Relaxed structures from a DFT study of an O vacancy in amorphous Ga-Zn oxide (Ga:Zn = 2:1)

They can include metastable forms and reference structures, such as a clean host or a free molecule. Learned potentials proposed many of the starting structures, and made any amorphous part.

A periodic cell (Ga48O95Zn24, charge +2), relaxed in r2SCAN:
167
Lattice="12.835 0 0 0 12.835 0 0 0 12.835" pbc="T T T"
Ga 12.198 6.245 0.137
Ga 9.114 8.049 0.07
O 1.291 12.555 0.138
Ga 10.844 3.147 0.229
O 3.729 8.328 0.314
O 1.372 9.876 0.263
O 6.615 2.621 0.469
O 9.187 3.733 0.452
O 11.652 12.281 0.536
O 8.864 0.298 0.602
O 9.305 9.852 0.665
Ga 1.877 1.311 0.775
Ga 3.196 10.052 0.81
O 5.556 6.03 0.883
O 10.828 7.233 0.851
O 3.477 2.049 1.111
O 0.773 6.938 1.111
Ga 0.261 11.215 1.122
Ga 7.461 1.207 1.479
O 8.514 7.013 1.521
O 6.081 0.039 1.586
Ga 4.256 7.21 1.604
O 12.016 9.771 1.841
Zn 10.553 0.388 1.883
O 11.054 2.396 1.957
Ga 6.891 6.564 2.069
Ga 0.077 8.222 2.273
Ga 10.24 10.037 2.268
O 12.719 4.664 2.398
O 1.064 1.619 2.477
Zn 1.503 5.668 2.468
Ga 10.104 6.932 2.599
O 5.672 7.935 2.602
O 3.61 10.526 2.559
O 3.292 6.184 2.737
Ga 12.62 2.908 2.835
O 5.047 3.762 2.825
O 8.117 2.144 2.89
O 1 11.561 2.853
Zn 5.005 12.007 2.94
Zn 3.727 2.319 3.031
Zn 9.581 3.39 3.037
O 9.908 11.687 2.956
O 9.587 8.677 3.349
Zn 6.801 3.477 3.411
O 11.824 7.255 3.425
O 10.175 5.253 3.542
O 7.278 5.437 3.46
O 1.47 8.617 3.453
Ga 0.558 0.265 3.725
Ga 2.141 10.316 3.704
O 4.411 0.766 3.899
Ga 4.148 4.951 3.86
O 11.606 0.617 4.013
O 6.178 10.825 4.027
O 2.757 3.705 4.098
Ga 5.742 9.049 4.055
Ga 12.019 5.543 4.162
O 0.992 5.707 4.64
O 12.563 3.24 4.69
Ga 10.273 12.067 4.731
O 7.139 8.07 4.929
Ga 8.789 8.954 4.984
O 9.653 3.072 5.127
Ga 6.847 6.194 5.078
Zn 1.315 7.59 5.091
Ga 1.367 3.941 5.234
O 5.037 5.868 5.214
O 4.337 9.02 5.216
O 1.335 0.613 5.333
Ga 5.436 1.355 5.297
O 6.651 2.795 5.264
O 8.744 10.775 5.342
O 2.191 10.646 5.475
Zn 11.269 1.946 5.583
Zn 9.739 4.945 5.568
Ga 7.033 11.379 5.587
Ga 8.243 1.995 5.846
O 11.557 11.28 5.796
O 9.533 0.574 5.86
O 6.864 0.343 5.966
O 11.439 5.727 6.081
Ga 2.905 0.678 6.267
O 4.065 2.15 6.335
O 8.056 5.548 6.295
Zn 4.341 7.407 6.268
Ga 3.998 10.531 6.286
O 4.304 12.354 6.341
O 9.717 8.377 6.426
O 12.814 8.406 6.495
O 2.508 7.015 6.553
Zn 0.146 12.43 6.626
Zn 11.142 9.666 6.7
O 1.714 3.883 7.035
Zn 1.407 9.572 7.034
O 6.011 10.585 6.997
O 11.906 1.115 7.328
Ga 12.119 6.892 7.346
Ga 2.094 5.6 7.591
Zn 10.069 12.791 7.591
O 8.183 2.823 7.665
Zn 4.948 3.007 7.76
O 5.522 7.522 7.812
O 2.002 0.527 7.924
Ga 7.671 4.614 7.874
Zn 9.165 7.315 7.853
O 3.089 10.134 7.873
Zn 5.829 12.446 7.884
O 0.493 11.088 8.092
O 5.886 4.564 8.326
Zn 1.636 2.397 8.386
Zn 6.066 9.273 8.425
O 0.612 6.207 8.533
O 10.435 11.01 8.492
O 11.002 7.638 8.612
O 7.82 12.519 8.633
O 5.924 1.546 8.742
Ga 2.336 11.659 8.719
O 8.349 6.003 8.901
Ga 5.122 6.149 8.889
O 3.362 5.441 8.951
Ga 7.892 1.555 9.054
O 9.936 1.19 9.182
Ga 11.744 1.49 9.159
O 4.195 12.29 9.294
O 3.387 2.613 9.451
O 7.759 9.619 9.504
Ga 8.772 11.153 9.467
Ga 12.049 11.155 9.457
O 0.085 2.847 9.555
Ga 4.525 1.157 9.916
O 12.366 12.823 10.226
Ga 1.162 6.51 10.292
O 5.165 9.384 10.315
Ga 3.325 4.207 10.386
Ga 11.296 8.038 10.368
O 2.063 10.972 10.426
O 12.289 9.649 10.554
O 5.02 6.506 10.699
Zn 8.193 6.585 10.716
O 2.115 8.032 10.652
Zn 4.026 10.943 10.705
O 8.048 2.031 10.844
O 1.677 4.827 10.982
O 9.536 11.725 11.055
Zn 9.594 0.855 11.213
O 12.466 6.889 11.223
O 9.735 7.732 11.18
Zn 3.992 8.072 11.204
Ga 6.83 9.441 11.161
Ga 1.225 9.575 11.242
Ga 0.333 3.531 11.261
O 7.333 4.955 11.44
O 4.897 1 11.667
O 11.166 1.821 11.826
O 4.5 3.99 11.796
Ga 5.696 5.444 12.015
O 7.358 7.926 12.018
Ga 12.567 0.495 12.057
Ga 7.879 3.344 12.107
O 7.023 11.026 12.076
O 0.916 2.115 12.246
O 12.015 4.451 12.408
O 4.113 11.129 12.573
Ga 8.72 11.416 12.686
Zn 5.618 12.252 12.687
Ga 4.855 2.424 12.82

A periodic cell (Ga48O95Zn24, charge +2), relaxed in HSE06:
167
Lattice="12.835 0 0 0 12.835 0 0 0 12.835" pbc="T T T"
Ga 12.187 6.247 0.127
Ga 9.113 8.057 0.068
O 1.29 12.565 0.143
Ga 10.847 3.147 0.23
O 1.372 9.888 0.249
O 3.721 8.327 0.325
O 9.195 3.741 0.422
O 6.612 2.612 0.454
O 11.664 12.284 0.536
O 8.851 0.289 0.621
O 9.309 9.857 0.665
Ga 1.871 1.318 0.781
O 10.816 7.218 0.847
Ga 3.192 10.055 0.802
O 5.565 6.048 0.877
O 3.471 2.052 1.109
O 0.755 6.934 1.107
Ga 0.262 11.217 1.119
Ga 7.453 1.209 1.479
O 8.51 7.039 1.529
O 6.079 0.041 1.586
Ga 4.262 7.212 1.606
O 12.017 9.766 1.828
Zn 10.545 0.381 1.868
O 11.054 2.4 1.958
Ga 6.893 6.574 2.067
Ga 0.073 8.222 2.267
Ga 10.246 10.037 2.264
O 12.721 4.654 2.414
O 1.056 1.617 2.479
Zn 1.499 5.672 2.455
O 3.589 10.537 2.548
Ga 10.103 6.936 2.596
O 5.67 7.935 2.606
O 3.294 6.177 2.721
Ga 12.617 2.902 2.846
O 5.045 3.772 2.826
O 8.11 2.164 2.871
O 0.983 11.558 2.854
Zn 5.006 12.01 2.945
Zn 3.734 2.329 3.031
Zn 9.59 3.382 3.046
O 9.931 11.682 2.961
Zn 6.794 3.484 3.416
O 11.823 7.254 3.413
O 1.462 8.615 3.445
O 9.602 8.681 3.352
O 10.178 5.26 3.543
O 7.279 5.445 3.452
Ga 0.556 0.264 3.727
Ga 2.129 10.314 3.692
O 4.425 0.778 3.897
Ga 4.146 4.958 3.856
O 11.612 0.62 4.026
O 6.173 10.819 4.031
O 2.767 3.713 4.116
Ga 5.749 9.044 4.06
Ga 12.02 5.55 4.15
O 0.987 5.708 4.631
O 12.579 3.228 4.695
Ga 10.27 12.072 4.733
O 7.151 8.066 4.917
Ga 8.792 8.959 4.977
O 9.656 3.07 5.133
Ga 6.856 6.195 5.069
Zn 1.318 7.586 5.088
Ga 1.368 3.954 5.232
O 5.049 5.875 5.197
O 4.36 9.017 5.23
O 1.346 0.577 5.331
Ga 5.438 1.347 5.303
O 6.659 2.773 5.258
O 8.731 10.774 5.327
O 2.198 10.61 5.462
Zn 11.273 1.946 5.588
Zn 9.747 4.947 5.564
Ga 7.025 11.373 5.589
O 11.548 11.278 5.792
O 9.522 0.572 5.86
Ga 8.247 1.999 5.852
O 6.853 0.33 5.98
O 11.448 5.731 6.078
Ga 2.907 0.673 6.272
O 4.074 2.135 6.347
O 8.056 5.542 6.287
Zn 4.349 7.399 6.27
Ga 3.994 10.526 6.283
O 4.294 12.343 6.328
O 9.714 8.382 6.42
O 2.516 6.994 6.543
O 12.825 8.396 6.503
Zn 0.131 12.433 6.626
Zn 11.16 9.647 6.661
O 1.715 3.89 7.03
Zn 1.402 9.59 7.037
O 6.012 10.59 7.005
O 11.9 1.113 7.335
Ga 12.13 6.883 7.349
Ga 2.102 5.597 7.596
Zn 10.052 12.803 7.601
O 8.174 2.827 7.667
Zn 4.951 3.002 7.775
O 5.512 7.519 7.829
O 2.009 0.533 7.926
Ga 7.672 4.621 7.87
Zn 9.182 7.316 7.856
O 3.087 10.148 7.871
Zn 5.832 12.453 7.876
O 0.49 11.098 8.092
O 5.89 4.572 8.315
Zn 1.643 2.405 8.39
Zn 6.061 9.274 8.432
O 0.625 6.21 8.534
O 10.429 11.03 8.511
O 11.013 7.623 8.613
O 7.834 12.534 8.636
Ga 2.336 11.668 8.716
O 5.923 1.545 8.756
O 8.359 5.998 8.896
Ga 5.12 6.143 8.896
O 3.368 5.426 8.951
Ga 7.888 1.563 9.056
O 9.942 1.216 9.183
Ga 11.748 1.49 9.161
O 4.193 12.297 9.294
O 3.391 2.616 9.466
O 7.751 9.64 9.513
Ga 8.77 11.164 9.475
Ga 12.047 11.159 9.454
O 0.087 2.842 9.564
Ga 4.523 1.155 9.923
O 12.358 12.823 10.232
Ga 1.159 6.508 10.296
O 5.165 9.374 10.328
Ga 3.326 4.209 10.395
Ga 11.297 8.037 10.365
O 2.058 10.967 10.412
O 12.292 9.645 10.538
O 5.004 6.486 10.704
Zn 8.213 6.564 10.722
O 2.107 8.028 10.661
Zn 4.02 10.936 10.691
O 8.052 2.036 10.84
O 1.674 4.824 10.977
O 9.513 11.738 11.066
Zn 9.602 0.863 11.197
O 12.461 6.883 11.216
O 9.744 7.729 11.184
Zn 3.99 8.062 11.215
Ga 6.829 9.443 11.164
Ga 1.222 9.577 11.233
Ga 0.333 3.529 11.266
O 7.322 4.949 11.442
O 4.891 1.002 11.669
O 11.17 1.817 11.838
O 4.492 3.99 11.807
Ga 5.691 5.438 12.02
O 7.372 7.93 12.007
Ga 12.57 0.496 12.059
Ga 7.877 3.341 12.103
O 7.018 11.015 12.093
O 0.911 2.118 12.254
O 12.019 4.45 12.411
O 4.111 11.118 12.56
Ga 8.708 11.418 12.693
Zn 5.607 12.244 12.695
Ga 4.85 2.42 12.82

A periodic cell (Ga48O95Zn24, charge +2), relaxed in r2SCAN:
167
Lattice="12.835 0 0 0 12.835 0 0 0 12.835" pbc="T T T"
Ga 9.077 8.081 0.042
O 1.288 12.563 0.096
Ga 10.834 3.155 0.267
O 3.774 8.33 0.29
O 1.413 9.866 0.297
O 6.599 2.651 0.524
O 9.164 3.696 0.581
O 11.665 12.303 0.588
O 8.85 0.32 0.694
O 9.29 9.864 0.689
Ga 1.907 1.289 0.767
O 10.758 7.24 0.773
Ga 3.246 10.049 0.797
O 5.561 6.01 0.885
O 0.737 6.91 0.926
O 3.464 2.117 1.094
Ga 0.283 11.222 1.111
Ga 7.425 1.227 1.543
O 8.483 7.058 1.531
O 6.079 0.026 1.58
Ga 4.287 7.218 1.593
O 12.04 9.744 1.773
Zn 10.56 0.36 1.955
O 11.064 2.395 1.989
Zn 1.629 5.569 2.016
Ga 6.891 6.511 2.086
Ga 0.16 8.219 2.151
O 0.108 4.509 2.327
Ga 10.279 10.014 2.26
O 1.153 1.518 2.522
Ga 10.087 6.955 2.555
O 5.674 7.892 2.626
O 3.652 10.462 2.555
O 3.245 6.187 2.679
Ga 12.668 2.753 2.843
O 1.029 11.491 2.845
O 4.949 3.792 2.941
Zn 4.988 11.985 2.902
O 8.007 2.144 3.007
Zn 9.502 3.379 3.014
O 9.929 11.634 2.993
Zn 3.612 2.374 3.069
O 11.892 7.189 3.225
O 1.51 8.527 3.397
O 9.665 8.655 3.368
Zn 6.687 3.469 3.538
O 10.237 5.238 3.501
O 7.332 5.38 3.454
Ga 2.176 10.229 3.677
Ga 0.592 0.162 3.77
O 4.371 0.772 3.8
Ga 12.099 5.438 3.751
Ga 4.047 5.01 3.941
O 11.63 0.535 3.998
O 6.153 10.814 4.026
O 2.593 3.836 4.126
Ga 5.747 9.029 4.063
O 12.505 3.135 4.653
Ga 10.266 11.991 4.783
O 7.171 8.06 4.891
Zn 1.278 7.458 5.033
Ga 8.821 8.944 4.987
O 9.607 3.067 5.095
O 0.478 5.647 5.083
Ga 6.909 6.183 5.067
O 5.092 5.899 5.183
O 4.344 9.017 5.23
Ga 5.343 1.208 5.276
Ga 1.216 3.932 5.318
O 8.733 10.771 5.326
O 1.295 0.582 5.387
O 6.519 2.778 5.433
O 2.215 10.66 5.419
Zn 11.215 1.889 5.559
Zn 9.907 4.894 5.606
Ga 7.028 11.359 5.573
Ga 8.204 1.978 5.836
O 6.88 0.33 5.891
O 9.54 0.574 5.861
O 11.515 11.25 5.922
Ga 2.859 0.712 6.326
O 4.021 2.162 6.281
O 8.113 5.513 6.254
O 2.605 6.672 6.293
Zn 4.349 7.4 6.275
Ga 4.003 10.558 6.264
O 4.3 12.405 6.288
O 0.106 8.349 6.395
O 9.689 8.435 6.452
Zn 0.087 12.452 6.695
O 10.934 5.816 6.891
Zn 1.353 9.661 6.95
Zn 11.036 9.696 6.987
O 5.99 10.613 6.999
O 1.643 3.786 7.093
Zn 5.357 3.032 7.337
O 11.866 1.152 7.373
Ga 12.228 6.973 7.405
Zn 10.05 0.009 7.625
Ga 2.138 5.497 7.574
O 8.188 2.818 7.658
Zn 9.489 7.024 7.68
O 5.472 7.549 7.84
O 3.061 10.169 7.829
Ga 7.785 4.645 7.876
Zn 5.837 12.442 7.93
O 1.981 0.515 7.966
O 0.474 11.096 8.141
O 5.978 4.592 8.257
Zn 6.089 9.277 8.425
Zn 1.607 2.372 8.479
O 0.737 6.265 8.52
O 11.22 8.112 8.54
O 10.416 11.093 8.585
O 5.901 1.615 8.684
Ga 2.339 11.655 8.733
O 7.786 12.567 8.666
O 3.4 5.374 8.945
O 8.499 5.973 8.913
Ga 5.143 6.113 8.863
Ga 7.866 1.606 9.084
O 9.894 1.227 9.228
Ga 11.694 1.553 9.203
O 4.222 12.328 9.281
O 7.712 9.704 9.535
Ga 8.741 11.214 9.526
Ga 12.054 11.226 9.523
O 0.044 2.887 9.617
O 3.181 2.531 9.694
Ga 4.504 1.234 9.87
O 12.357 0.062 10.263
Ga 1.17 6.543 10.293
Ga 11.29 8.223 10.346
O 5.147 9.422 10.329
Ga 3.311 4.199 10.415
O 2.101 10.997 10.443
O 5.056 6.524 10.666
Zn 8.224 6.642 10.656
O 2.108 8.061 10.685
O 12.295 9.791 10.705
Zn 4.06 11.009 10.72
O 8.009 2.084 10.882
O 1.673 4.874 11.037
O 12.397 6.923 11.087
O 9.729 7.852 11.135
O 9.485 11.776 11.124
Zn 4 8.076 11.162
Ga 6.808 9.47 11.178
Zn 9.535 0.89 11.257
Ga 0.331 3.566 11.304
Ga 1.254 9.62 11.269
O 7.398 5.008 11.492
O 4.952 1.048 11.623
O 4.534 4.03 11.791
O 11.107 1.835 11.861
Ga 5.734 5.485 11.995
O 7.346 7.929 11.991
Ga 12.524 0.539 12.101
O 7 11.023 12.141
Ga 7.872 3.38 12.175
O 0.809 2.182 12.398
O 11.942 4.488 12.386
O 4.092 11.209 12.594
Zn 5.622 12.315 12.655
Ga 4.858 2.45 12.8
Ga 12.093 6.309 12.808
Ga 8.684 11.445 12.759

A periodic cell (Ga48O95Zn24, charge +2), relaxed in HSE06:
167
Lattice="12.835 0 0 0 12.835 0 0 0 12.835" pbc="T T T"
Ga 9.076 8.088 0.047
O 1.288 12.573 0.1
Ga 10.836 3.156 0.265
O 3.765 8.329 0.3
O 1.415 9.88 0.283
O 6.6 2.64 0.507
O 9.171 3.703 0.549
O 11.678 12.308 0.589
O 8.844 0.31 0.713
O 9.294 9.869 0.692
Ga 1.902 1.296 0.769
O 10.744 7.221 0.772
Ga 3.244 10.052 0.789
O 5.572 6.028 0.879
O 0.721 6.913 0.916
O 3.462 2.114 1.09
Ga 0.286 11.223 1.108
Ga 7.423 1.23 1.542
O 8.481 7.083 1.546
O 6.08 0.031 1.581
Ga 4.295 7.221 1.593
O 12.041 9.74 1.762
Zn 10.559 0.354 1.948
O 11.067 2.408 1.989
Zn 1.634 5.574 1.976
Ga 6.893 6.523 2.088
Ga 0.157 8.219 2.145
O 0.124 4.504 2.333
Ga 10.285 10.01 2.262
O 1.14 1.513 2.517
O 3.631 10.476 2.543
Ga 10.088 6.957 2.556
O 5.673 7.897 2.628
O 3.252 6.176 2.656
Ga 12.67 2.756 2.846
O 1.012 11.489 2.846
O 4.956 3.795 2.938
Zn 4.992 11.986 2.907
O 8.007 2.16 2.99
Zn 9.52 3.368 3.033
O 9.949 11.626 2.998
Zn 3.629 2.376 3.065
O 11.892 7.187 3.209
O 1.503 8.524 3.39
O 9.682 8.655 3.377
Zn 6.689 3.477 3.544
O 10.249 5.244 3.508
O 7.328 5.391 3.451
Ga 12.108 5.445 3.731
Ga 2.163 10.227 3.665
Ga 0.585 0.163 3.766
O 4.386 0.778 3.804
Ga 4.048 5.011 3.927
O 11.628 0.537 4.002
O 6.15 10.808 4.029
O 2.61 3.835 4.14
Ga 5.754 9.025 4.068
O 12.525 3.124 4.653
Ga 10.257 11.994 4.785
O 7.181 8.058 4.879
Zn 1.268 7.458 5.039
Ga 8.823 8.948 4.986
O 9.611 3.068 5.108
O 0.476 5.644 5.065
Ga 6.908 6.186 5.062
O 5.094 5.904 5.163
O 4.366 9.014 5.243
Ga 5.344 1.2 5.284
Ga 1.223 3.944 5.312
O 8.718 10.772 5.308
O 1.303 0.546 5.381
O 6.525 2.76 5.43
O 2.221 10.626 5.409
Zn 11.219 1.889 5.557
Zn 9.903 4.905 5.607
Ga 7.018 11.354 5.577
Ga 8.207 1.983 5.847
O 6.868 0.32 5.909
O 9.527 0.574 5.86
O 11.494 11.253 5.929
Ga 2.861 0.699 6.323
O 4.029 2.14 6.293
O 8.103 5.509 6.251
O 2.601 6.667 6.301
Zn 4.347 7.39 6.273
Ga 3.996 10.55 6.262
O 4.291 12.389 6.274
O 0.112 8.342 6.408
O 9.661 8.452 6.469
Zn 0.076 12.452 6.691
O 10.94 5.827 6.891
Zn 1.344 9.672 6.953
Zn 11.004 9.709 7.002
O 5.994 10.615 7.007
O 1.644 3.797 7.088
Zn 5.369 3.02 7.343
O 11.859 1.149 7.374
Ga 12.229 6.98 7.418
Zn 10.041 0.02 7.63
Ga 2.136 5.5 7.581
O 8.175 2.823 7.663
Zn 9.501 7.02 7.686
O 5.46 7.54 7.85
O 3.055 10.181 7.827
Ga 7.779 4.653 7.876
Zn 5.84 12.445 7.925
O 1.988 0.52 7.962
O 0.47 11.107 8.142
O 5.975 4.598 8.248
Zn 6.094 9.268 8.425
Zn 1.621 2.381 8.477
O 0.74 6.269 8.527
O 11.217 8.11 8.548
O 10.415 11.103 8.601
O 5.902 1.613 8.697
Ga 2.339 11.664 8.728
O 7.801 12.578 8.669
O 3.397 5.362 8.948
O 8.498 5.969 8.913
Ga 5.134 6.106 8.868
Ga 7.862 1.61 9.086
O 9.902 1.247 9.225
Ga 11.701 1.552 9.199
O 4.222 12.334 9.278
O 7.71 9.72 9.545
Ga 8.74 11.224 9.535
Ga 12.057 11.23 9.523
O 0.048 2.881 9.62
O 3.188 2.534 9.702
Ga 4.503 1.231 9.876
O 12.348 0.062 10.268
Ga 1.167 6.543 10.298
Ga 11.289 8.224 10.35
O 5.153 9.41 10.336
Ga 3.308 4.198 10.422
O 2.098 10.993 10.429
O 5.042 6.505 10.67
Zn 8.242 6.625 10.667
O 2.103 8.057 10.693
O 12.299 9.789 10.693
Zn 4.056 10.996 10.7
O 8.017 2.087 10.876
O 1.669 4.872 11.035
O 12.393 6.921 11.085
O 9.739 7.844 11.147
O 9.469 11.787 11.132
Zn 9.549 0.899 11.24
Zn 4.001 8.068 11.171
Ga 6.81 9.473 11.181
Ga 0.329 3.564 11.303
Ga 1.255 9.622 11.262
O 7.385 4.999 11.49
O 4.951 1.047 11.624
O 4.523 4.029 11.803
O 11.115 1.834 11.871
Ga 5.727 5.477 11.999
O 7.36 7.937 11.987
Ga 12.531 0.541 12.102
O 7.002 11.018 12.15
Ga 7.871 3.376 12.166
O 0.811 2.184 12.395
O 11.947 4.487 12.388
O 4.098 11.19 12.574
Zn 5.615 12.306 12.665
Ga 4.856 2.444 12.799
Ga 12.081 6.309 12.8
Ga 8.678 11.448 12.765

A periodic cell (Ga48O95Zn24, charge +2), relaxed in r2SCAN:
167
Lattice="12.835 0 0 0 12.835 0 0 0 12.835" pbc="T T T"
Ga 4.858 2.437 0.008
Ga 9.09 8.054 0.035
O 1.299 12.533 0.111
Ga 10.844 3.136 0.254
O 3.754 8.312 0.312
O 1.406 9.841 0.312
O 6.613 2.636 0.508
O 9.185 3.708 0.524
O 11.673 12.289 0.586
O 8.859 0.291 0.672
O 9.302 9.839 0.679
Ga 1.917 1.261 0.775
O 10.776 7.22 0.777
Ga 3.235 10.033 0.825
O 5.565 6.005 0.891
O 0.748 6.894 0.929
O 3.464 2.095 1.128
Ga 0.28 11.201 1.123
Ga 7.445 1.206 1.515
O 8.499 7.05 1.528
O 6.056 0.052 1.619
Ga 4.288 7.205 1.605
O 12.036 9.727 1.782
Zn 10.564 0.348 1.951
O 11.081 2.384 1.977
Zn 1.639 5.56 2.022
Ga 6.898 6.532 2.076
Ga 0.165 8.206 2.15
O 0.119 4.5 2.338
Ga 10.274 9.998 2.262
O 1.152 1.497 2.521
Ga 10.098 6.944 2.559
O 5.678 7.907 2.616
O 3.647 10.475 2.575
O 3.256 6.164 2.687
Ga 12.68 2.742 2.843
O 8.075 2.135 2.939
O 4.964 3.762 2.913
O 1.022 11.471 2.859
Zn 9.553 3.359 3.038
O 9.928 11.622 2.986
Zn 4.982 12.009 2.969
Zn 3.621 2.347 3.09
O 11.902 7.178 3.235
Zn 6.738 3.464 3.44
O 7.333 5.388 3.43
O 1.517 8.514 3.396
O 9.665 8.642 3.374
O 10.249 5.227 3.507
Ga 2.174 10.217 3.697
Ga 0.59 0.148 3.773
Ga 12.108 5.428 3.761
O 4.354 0.775 3.906
Ga 4.076 4.978 3.927
O 11.63 0.523 3.996
O 6.157 10.813 4.037
O 2.622 3.811 4.142
Ga 5.751 9.027 4.068
O 12.53 3.112 4.655
Ga 10.261 11.977 4.78
O 7.168 8.043 4.886
Zn 1.268 7.457 5.037
Ga 8.812 8.936 4.992
O 9.651 3.051 5.101
O 0.49 5.632 5.092
Ga 6.905 6.16 5.052
O 5.089 5.891 5.17
O 4.344 9 5.229
Ga 5.407 1.328 5.302
O 6.616 2.777 5.294
Ga 1.234 3.919 5.318
O 8.723 10.765 5.323
O 1.311 0.561 5.385
O 2.207 10.629 5.443
Zn 11.239 1.866 5.567
Zn 9.901 4.877 5.618
Ga 7.019 11.364 5.59
Ga 8.227 1.98 5.837
O 9.539 0.558 5.858
O 11.513 11.229 5.913
O 6.856 0.329 5.957
O 8.09 5.476 6.246
Ga 2.89 0.661 6.304
O 4.045 2.14 6.347
O 2.595 6.707 6.315
Zn 4.359 7.382 6.273
Ga 4.001 10.516 6.293
O 0.082 8.335 6.403
O 4.3 12.345 6.351
O 9.672 8.416 6.458
Zn 0.1 12.416 6.685
O 10.916 5.799 6.904
Zn 1.355 9.618 6.974
Zn 11.033 9.672 6.976
O 6.008 10.577 7.008
O 1.673 3.786 7.092
O 11.884 1.12 7.365
Ga 12.205 6.959 7.415
Ga 2.125 5.511 7.57
Zn 10.045 12.821 7.623
O 8.183 2.792 7.654
Zn 5.001 3 7.722
Zn 9.451 6.993 7.677
O 5.489 7.53 7.838
Ga 7.713 4.598 7.852
O 3.058 10.118 7.857
Zn 5.834 12.437 7.902
O 2.005 0.495 7.963
O 0.481 11.074 8.141
O 5.921 4.556 8.309
Zn 6.115 9.255 8.431
Zn 1.637 2.348 8.453
O 0.718 6.249 8.525
O 11.196 8.088 8.547
O 10.428 11.066 8.577
O 7.82 12.54 8.645
Ga 2.344 11.629 8.737
O 5.919 1.555 8.759
O 3.384 5.397 8.945
O 8.42 5.951 8.887
Ga 5.138 6.123 8.883
Ga 7.887 1.574 9.075
O 9.921 1.213 9.224
Ga 11.724 1.518 9.193
O 4.219 12.283 9.307
O 3.356 2.586 9.525
Ga 8.755 11.187 9.517
Ga 12.06 11.194 9.521
O 0.09 2.844 9.607
O 7.724 9.68 9.553
Ga 4.526 1.157 9.936
O 12.373 0.029 10.261
Ga 1.177 6.52 10.292
Ga 11.29 8.19 10.349
O 5.156 9.381 10.338
Ga 3.334 4.204 10.408
O 2.092 10.973 10.452
Zn 8.212 6.615 10.643
O 5.02 6.489 10.692
O 2.107 8.038 10.697
O 12.292 9.76 10.707
Zn 4.051 10.952 10.728
O 8.024 2.048 10.876
O 1.685 4.842 11.023
O 12.403 6.893 11.09
O 9.732 7.797 11.133
O 9.501 11.751 11.113
Zn 9.563 0.868 11.248
Zn 3.995 8.059 11.192
Ga 6.811 9.452 11.191
Ga 0.344 3.534 11.297
Ga 1.249 9.595 11.282
O 7.378 4.981 11.472
O 4.896 1.008 11.692
O 4.519 4.001 11.813
O 11.14 1.816 11.854
Ga 5.728 5.456 12.009
O 7.35 7.906 11.994
Ga 12.548 0.509 12.095
Ga 7.883 3.36 12.147
O 7.002 11.008 12.154
O 0.862 2.142 12.359
O 11.977 4.46 12.392
O 4.096 11.159 12.598
Ga 8.7 11.417 12.743
Zn 5.611 12.267 12.717
Ga 12.107 6.283 12.813
